Relaxed surfaces of AlAsTi2O8 (I-42d)

Miller indices refer to the conventional cell with roughly a = 5.2 Å, c = 19.1 Å. A slab's termination, or an adsorbate's site, needn't be the most stable one. Unless it was free, the lattice is the bulk crystal's, which may come from another functional.

A (110) slab (6 Al, 6 As, 48 O and 12 Ti atoms), relaxed in r2SCAN:
72
Lattice="7.3785 0 0 -3.6893 9.4456 0 0 0 24.0132" pbc="T T F"
O 5.542 2.875 7.145
O 3.558 4.35 7.105
O 0.109 4.352 7.17
O 1.834 2.751 7.327
O -1.859 6.402 7.328
O 1.844 6.36 7.326
O -0.029 0.483 7.399
Ti -0.038 2.195 7.541
As 1.84 4.625 7.548
Al -1.746 4.657 7.518
Ti 3.744 2.372 7.64
O 3.703 0.516 7.704
Ti -1.929 6.983 8.983
Ti 1.914 7 9.094
O 3.668 7.578 9.125
Al 7.372 0.007 9.248
O -0.005 7.474 9.171
O -1.813 9.01 9.234
O -0.058 1.995 9.342
O 3.769 2.552 9.328
O -1.867 4.943 9.302
O 1.875 4.912 9.258
O 1.79 9 9.281
As -0.021 9.229 9.275
O 3.657 0.513 10.88
O -1.871 6.558 11.009
O 1.87 6.569 11.012
O 0.039 0.425 11.098
O -0.031 4.443 11.139
As -1.834 4.767 11.135
Al 1.838 4.767 11.143
Ti 0.025 2.43 11.183
Ti 3.657 2.495 11.237
O 1.832 2.941 11.283
O 5.547 2.953 11.261
O 3.726 4.461 11.251
O -0.012 7.663 12.73
Ti -1.82 7.153 12.831
Ti 1.812 7.218 12.777
O 3.703 7.676 12.752
O 1.881 9.184 12.762
As 0.011 0.044 12.878
Al 3.683 0.045 12.871
O -1.805 5.148 12.915
O -1.876 9.166 12.874
O -0.026 1.835 13.005
O 3.714 1.846 13.001
O 1.813 5.236 13.133
O -0.022 0.22 14.711
O 3.635 4.277 14.732
As 1.824 4.507 14.738
O -1.903 6.718 14.671
O 1.924 7.275 14.685
O 3.719 0.189 14.756
O 1.84 2.752 14.842
O 0.032 4.287 14.78
Al 5.527 4.729 14.765
Ti 3.759 2.277 14.919
O 5.513 2.855 14.888
Ti -0.084 2.26 15.03
O 1.858 5.239 16.31
Ti 1.899 7.095 16.373
Ti -1.883 6.917 16.472
As -0.005 9.348 16.466
Al -3.591 9.38 16.496
O -1.874 5.206 16.614
O 3.688 1.638 16.687
O -0.014 1.679 16.685
O -0.011 7.474 16.686
O -1.735 9.074 16.843
O 3.697 7.598 16.868
O 1.713 9.072 16.908

A (112) slab (6 Al, 6 As, 48 O and 12 Ti atoms), relaxed in r2SCAN with the first 24 atoms held:
72
Lattice="7.3785 0 0 0 10.1405 0 0 0 23.8791" pbc="T T F"
O 1.831 4.742 10.786
O 3.703 9.813 10.786
O 5.548 4.71 10.87
O 7.365 9.78 10.87
Ti 0.031 1.54 11.531
Ti 5.503 6.61 11.531
Ti 3.658 1.517 11.589
Ti 1.876 6.587 11.589
O 1.845 2.003 11.745
O 5.534 2.014 11.75
O 0 7.085 11.75
O 3.689 7.073 11.745
O 3.734 3.406 12.278
O 7.333 3.396 12.304
O 1.8 8.476 12.278
O 5.579 8.466 12.304
Al 1.845 3.728 12.419
As 5.534 3.728 12.419
As 0 8.798 12.419
Al 3.689 8.798 12.419
O 0 0.372 13.088
O 3.689 0.383 13.093
O 5.534 5.442 13.088
O 1.845 5.453 13.093
O 0.013 1.18 7.344
O 5.521 6.251 7.344
O 3.665 1.064 7.45
O 1.869 6.135 7.45
O 5.514 3.389 8.048
O 0.02 8.459 8.048
Ti 7.344 2.714 8.128
O 1.853 3.36 8.065
Ti 5.568 7.785 8.128
O 3.681 8.43 8.065
Ti 3.722 2.767 8.153
Ti 1.811 7.837 8.153
O 0.058 4.764 8.819
O 5.476 9.834 8.819
Al 7.362 0.024 8.893
O 3.629 4.72 8.857
As 1.828 5.042 8.923
Al 5.55 5.094 8.893
O 1.905 9.79 8.857
As 3.706 10.112 8.923
O 3.708 1.782 9.694
O 7.362 1.758 9.688
O 5.55 6.828 9.688
O 1.826 6.852 9.694
O 1.849 3.314 14.206
O 5.529 3.353 14.187
O 0.005 8.423 14.187
O 3.685 8.384 14.206
Ti 3.722 0.118 15.053
Ti 1.812 5.189 15.053
Ti 7.344 0.07 15.154
O 1.853 0.656 15.155
Ti 5.568 5.14 15.154
O 3.68 5.727 15.155
O 5.514 0.678 15.289
O 0.02 5.748 15.289
As 1.839 2.405 15.662
Al 5.54 2.433 15.705
As 3.694 7.476 15.662
Al 7.373 7.503 15.705
O 0.088 1.998 15.911
O 3.601 1.983 15.904
O 1.933 7.053 15.904
O 5.446 7.068 15.911
O 1.851 3.937 16.5
O 5.53 4.011 16.501
O 3.683 9.008 16.5
O 0.003 9.081 16.501

A (102) slab (10 Al, 10 As, 80 O and 20 Ti atoms), relaxed in r2SCAN:
120
Lattice="5.2174 0 0 0 21.5815 0 0 0 25.8511" pbc="T T F"
O 5.089 9.273 7.291
O 3.837 0.995 7.445
O 5.077 3.724 7.362
O 4.365 11.954 7.368
O 4.055 17.417 7.359
O 4.346 6.397 7.45
O 5.21 14.837 7.478
O 5.153 20.112 7.502
Ti 3.943 2.423 8.349
As 4.926 5.082 8.345
As 4.943 10.672 8.267
Ti 4.186 13.708 8.332
Ti 4.09 18.902 8.284
Ti 4.092 8.049 8.386
Al 5.032 16.324 8.471
Al 5.046 21.507 8.558
O 3.66 9.961 9.162
O 0.059 1.646 9.303
O 3.67 4.528 9.313
O 1.063 5.33 9.34
O 1.081 10.76 9.281
O 3.759 15.431 9.34
O 0.045 17.933 9.371
O 0.007 7.655 9.566
O 2.609 7.88 9.631
O 5.182 13.006 9.578
O 2.58 13.427 9.609
O 3.853 20.743 9.571
O 1.275 15.923 9.711
O 2.609 18.752 9.73
O 1.337 21.268 9.715
O 2.61 2.436 9.754
Ti 1.382 6.866 10.591
Ti 1.328 12.357 10.563
As 2.597 14.987 10.609
Ti 1.34 1.379 10.667
Al 2.724 9.441 10.679
Ti 1.299 17.667 10.675
As 2.612 20.289 10.703
Al 2.696 3.97 10.772
O 2.621 11.094 11.391
O 2.587 5.669 11.498
O 1.269 3.203 11.634
O 1.437 14.013 11.623
O 2.616 16.553 11.556
O 1.333 19.436 11.627
O 2.574 0.329 11.651
O 1.414 8.546 11.664
O 3.942 14.648 11.837
O 4.078 9.169 11.86
O 3.977 3.759 12.031
O 0.033 6.646 12.035
O 0.064 12.022 12.003
O 3.858 19.994 12.047
O 5.207 1.274 12.081
O 0.021 17.463 12.072
Ti 3.925 11.051 12.777
Ti 3.876 5.57 12.926
As 0.055 8.284 12.889
Al 0.011 13.678 12.859
Ti 3.993 16.361 12.926
As 0.055 2.856 12.962
Al 0.011 19.045 12.992
Ti 3.925 0.09 13.075
O 0.033 4.495 13.817
O 3.977 7.382 13.82
O 5.207 9.867 13.77
O 3.858 12.728 13.804
O 0.021 15.259 13.779
O 0.064 20.701 13.848
O 4.078 1.972 13.992
O 3.942 18.074 14.014
O 1.414 2.595 14.187
O 1.269 7.938 14.217
O 2.574 10.812 14.2
O 1.333 13.286 14.224
O 1.437 18.709 14.229
O 2.616 16.17 14.295
O 2.587 5.472 14.353
O 2.621 0.046 14.46
Al 2.696 7.171 15.08
As 2.612 12.434 15.148
Al 2.724 1.7 15.172
Ti 1.34 9.762 15.184
Ti 1.299 15.055 15.176
As 2.597 17.736 15.242
Ti 1.382 4.275 15.26
Ti 1.328 20.365 15.289
O 2.61 8.705 16.097
O 1.337 11.454 16.136
O 2.609 13.97 16.121
O 1.275 16.799 16.14
O 2.609 3.26 16.22
O 2.58 19.296 16.242
O 0.007 3.486 16.285
O 3.853 11.98 16.28
O 5.182 19.717 16.273
O 1.063 5.811 16.511
O 3.67 6.612 16.538
O 0.059 9.495 16.548
O 0.045 14.79 16.48
O 3.759 17.291 16.511
O 1.081 0.381 16.57
O 3.66 1.18 16.69
Al 5.046 11.215 17.293
Al 5.032 16.398 17.38
Ti 4.092 3.092 17.466
As 4.926 6.059 17.506
Ti 3.943 8.718 17.502
Ti 4.186 19.014 17.519
As 4.943 0.468 17.584
Ti 4.09 13.82 17.567
O 5.153 12.611 18.349
O 4.346 4.744 18.401
O 3.837 10.146 18.406
O 5.21 17.885 18.373
O 5.077 7.417 18.489
O 4.055 15.305 18.492
O 4.365 20.768 18.483
O 5.089 1.867 18.56
